Relaxed structures: Al0.125Ga0.875As0.375Sb0.625/Ge0.875Sn0.125 on ZnS0.4Te0.6(110)

Each layer is strained to the substrate's lattice, and an alloy is one quasirandom cell.

Bulk Al0.125Ga0.875As0.375Sb0.625, strained in its (110) plane (2 Al, 6 As, 14 Ga and 10 Sb atoms), relaxed in r2SCAN+rVV10:
32
Lattice="8.2038 0 0 0 11.602 0 0 0 8.5383" pbc="T T T"
Sb 2.014 4.383 1.103
Sb 6.184 4.396 1.105
Ga 8.19 6.002 1.073
Sb 2.028 10.094 1.093
As 6.194 10.077 1.094
Ga 4.214 11.493 1.07
Ga 4.109 5.901 1.194
Ga 8.109 11.591 1.172
Sb 4.128 1.386 3.198
As 8.161 1.374 3.198
Ga 1.931 2.813 3.198
Ga 6.258 2.867 3.194
As 4.132 7.3 3.203
As 8.182 7.286 3.201
Ga 2.047 8.58 3.199
Ga 6.169 8.71 3.192
Ga 4.111 5.902 5.217
Al 8.092 11.589 5.223
Sb 2.015 4.38 5.301
Sb 6.183 4.387 5.298
Ga 8.187 5.999 5.337
Sb 2.024 10.093 5.305
As 6.202 10.054 5.307
Al 4.233 11.474 5.335
Sb 4.139 1.388 7.476
Sb 8.168 1.386 7.477
Ga 2.049 2.925 7.475
Ga 6.156 2.988 7.477
Sb 4.117 7.268 7.477
As 8.165 7.286 7.475
Ga 1.937 8.67 7.468
Ga 6.245 8.792 7.478

A superlattice of the two layers (4 Al, 12 As, 28 Ga, 56 Ge, 20 Sb and 8 Sn atoms), relaxed in r2SCAN:
128
Lattice="8.2038 0 0 0 11.602 0 0 0 33.3579" pbc="T T T"
Ga 4.203 0.018 0.984
Ga 8.111 0.051 1.052
Sb 6.152 4.296 1.099
Ga 4.097 5.877 1.1
Sb 2.059 10.119 1.079
Sb 2.052 4.246 1.193
Ga 0.007 5.839 1.247
As 6.156 10.191 1.271
As 8.17 1.3 3.195
Ga 6.243 2.774 3.208
As 4.128 7.228 3.169
Ga 2.053 8.539 3.18
Sb 4.114 1.307 3.252
Ga 1.941 2.724 3.298
As 8.184 7.23 3.276
Ga 6.157 8.658 3.25
Ga 4.112 5.855 5.209
Al 8.091 11.519 5.226
Sb 2.01 4.347 5.344
Sb 6.19 4.342 5.292
Sb 2.021 10.02 5.318
Ga 8.188 5.967 5.405
As 6.207 9.98 5.362
Al 4.235 11.384 5.369
Sb 4.14 1.33 7.492
Sb 8.166 1.33 7.477
Ga 2.05 2.867 7.495
Ga 6.153 2.938 7.479
Sb 4.12 7.204 7.485
As 8.165 7.232 7.535
Ga 1.94 8.609 7.496
Ga 6.243 8.729 7.521
Ga 8.191 5.933 9.646
As 6.191 10.032 9.647
Ga 4.214 11.449 9.637
Sb 2.015 4.315 9.663
Sb 6.183 4.328 9.668
Ga 4.108 5.837 9.742
Sb 2.03 10.046 9.655
Ga 8.107 11.541 9.718
Ga 1.931 2.742 11.748
As 4.136 7.246 11.744
Ga 6.167 8.665 11.729
Sb 4.131 1.327 11.778
As 8.157 1.313 11.755
Ga 6.258 2.816 11.778
As 8.177 7.238 11.751
Ga 2.048 8.528 11.764
Ga 4.109 5.835 13.749
Sb 2.013 4.321 13.825
As 6.201 10 13.834
Al 8.098 11.533 13.783
Sb 6.188 4.319 13.906
Ga 8.196 5.945 13.869
Sb 2.022 10.02 13.894
Al 4.226 11.414 13.918
Sb 4.11 1.395 16.037
Sb 8.193 1.402 16.016
Sb 4.101 7.244 15.992
As 8.191 7.244 15.998
Ga 6.249 8.759 16
Ga 2.051 2.997 16.078
Ga 6.15 2.994 16.166
Ga 1.94 8.709 16.151
Ge 2.036 4.428 18.041
Ge 6.172 10.148 18.02
Ge 6.164 4.421 18.112
Ge 8.181 5.85 18.067
Ge 2.024 10.146 18.113
Ge 4.118 5.777 18.197
Ge 4.111 11.502 18.2
Ge 8.187 11.55 18.228
Ge 2.05 2.876 19.948
Ge 4.122 1.533 20.045
Ge 8.166 7.329 20.047
Ge 8.177 1.544 20.106
Ge 6.145 2.979 20.096
Ge 4.131 7.324 20.127
Ge 2.047 8.667 20.064
Ge 6.148 8.788 20.06
Ge 8.124 5.798 21.979
Ge 6.131 10.347 22.005
Ge 4.163 0.207 22.107
Ge 8.138 0.163 22.146
Sn 2.069 4.336 22.092
Ge 6.125 4.38 22.141
Sn 2.071 10.242 22.141
Ge 4.167 5.896 22.152
Ge 4.132 1.512 24.216
Ge 8.172 1.507 24.23
Ge 6.154 2.975 24.208
Sn 0.057 7.223 24.157
Ge 4.067 7.24 24.224
Sn 6.08 8.87 24.162
Ge 2.048 2.878 24.269
Ge 2.147 8.743 24.264
Ge 0.001 0.048 26.245
Ge 4.107 0.061 26.24
Ge 2.062 4.364 26.247
Ge 6.142 4.391 26.225
Ge 4.108 5.81 26.242
Ge 2.069 10.207 26.231
Ge 8.199 5.743 26.295
Ge 6.146 10.295 26.323
Ge 4.113 1.538 28.193
Ge 8.193 1.534 28.224
Ge 2.065 2.874 28.176
Ge 6.136 2.954 28.208
Ge 4.128 7.305 28.236
Ge 8.176 7.294 28.222
Ge 2.05 8.668 28.16
Ge 6.151 8.774 28.256
Ge 4.17 0.182 30.219
Ge 6.13 4.406 30.22
Ge 8.116 5.832 30.206
Sn 2.069 10.243 30.239
Ge 6.133 10.334 30.203
Ge 8.133 0.148 30.266
Sn 2.068 4.376 30.288
Ge 4.183 5.919 30.3
Ge 6.156 2.92 32.205
Ge 4.167 1.447 32.337
Ge 2.147 8.65 32.28
Ge 8.14 1.448 32.368
Ge 2.048 2.762 32.358
Sn 0.04 7.198 32.416
Ge 4.089 7.217 32.405
Sn 6.089 8.864 32.368
